Relaxed crystal structures

Mg3InO4 (Pm-3m), relaxed in r2SCAN:
{"group": "Pm-3m", "cell": {"a": 4.465}, "sites": [["In", "1a", 0, 0, 0], ["Mg", "3c", 0, 0.5, 0.5], ["O", "1b", 0.5, 0.5, 0.5], ["O", "3d", 0.5, 0, 0]]}

Mg3Ga9O16 (P-4m2), relaxed in r2SCAN:
{"group": "P-4m2", "cell": {"a": 5.924, "c": 8.38}, "sites": [["Ga", "1a", 0, 0, 0], ["Mg", "1c", 0.5, 0.5, 0.5], ["Mg", "2g", 0, 0.5, 0.2492], ["Ga", "4j", 0.2497, 0, 0.3768], ["Ga", "4k", 0.2534, 0.5, 0.8751], ["O", "4j", 0.2687, 0, 0.1334], ["O", "4k", 0.226, 0.5, 0.6378], ["O", "4j", 0.2272, 0, 0.6137], ["O", "4k", 0.273, 0.5, 0.1135]]}

Mg4B2O3 (P-3m1), relaxed in r2SCAN:
{"group": "P-3m1", "cell": {"a": 3.009, "c": 10.841}, "sites": [["B", "2d", "1/3", "2/3", 0.0013], ["Mg", "2c", 0, 0, 0.162], ["Mg", "2d", "1/3", "2/3", 0.3885], ["O", "2d", "1/3", "2/3", 0.7226], ["O", "1b", 0, 0, 0.5]]}

Mg5SiO4 (R-3m), relaxed in r2SCAN:
{"group": "R-3m", "cell": {"a": 3.008, "c": 41.483}, "sites": [["Si", "3a", 0, 0, 0], ["Mg", "6c", 0, 0, 0.2835], ["Mg", "6c", 0, 0, 0.1084], ["Mg", "3b", 0, 0, 0.5], ["O", "6c", 0, 0, 0.4127], ["O", "6c", 0, 0, 0.1958]]}

Ag3Mg2O3 (R-3m), relaxed in r2SCAN:
{"group": "R-3m", "cell": {"a": 3.027, "c": 36.56}, "sites": [["Ag", "3a", 0, 0, 0], ["Ag", "6c", 0, 0, 0.3939], ["Mg", "6c", 0, 0, 0.1334], ["O", "6c", 0, 0, 0.2302], ["O", "3b", 0, 0, 0.5]]}

Mg3Ti9O16 (Pm), relaxed in r2SCAN:
{"group": "Pm", "cell": {"a": 6.002, "b": 6.012, "c": 8.445, "beta": 90.48}, "sites": [["Mg", "1a", 0, 0, 0], ["Mg", "1a", 0.4884, 0, 0.2369], ["Mg", "1b", 0.4994, 0.5, 0.4989], ["Ti", "1a", 0.2344, 0, 0.6156], ["Ti", "1a", 0.7561, 0, 0.6119], ["Ti", "1b", 0.0025, 0.5, 0.7565], ["Ti", "1b", 0.2293, 0.5, 0.1407], ["Ti", "1b", 0.746, 0.5, 0.1248], ["Ti", "2c", 0.5014, 0.2516, 0.8748], ["Ti", "2c", 0.9896, 0.2334, 0.3873], ["O", "1a", 0.2304, 0, 0.3713], ["O", "1a", 0.2682, 0, 0.8659], ["O", "1a", 0.7258, 0, 0.867], ["O", "1a", 0.7474, 0, 0.3728], ["O", "1b", 0.2231, 0.5, 0.3699], ["O", "1b", 0.2588, 0.5, 0.8862], ["O", "1b", 0.7452, 0.5, 0.877], ["O", "1b", 0.7683, 0.5, 0.3675], ["O", "2c", 0.4882, 0.2744, 0.1148], ["O", "2c", 0.4959, 0.2323, 0.6343], ["O", "2c", 0.9882, 0.2637, 0.1354], ["O", "2c", 0.9944, 0.2491, 0.6315]]}

MgNbO3 (R3c), relaxed in HSE06:
{"group": "R3c", "cell": {"a": 5.224, "c": 14.077}, "sites": [["Nb", "6a", 0, 0, 0], ["Mg", "6a", 0, 0, 0.2917], ["O", "18b", 0.0363, 0.3564, 0.0684]]}

MgVO3 (R3c), relaxed in r2SCAN:
{"group": "R3c", "cell": {"a": 5.022, "c": 13.501}, "sites": [["V", "6a", 0, 0, 0], ["Mg", "6a", 0, 0, 0.2885], ["O", "18b", 0.0463, 0.344, 0.0651]]}
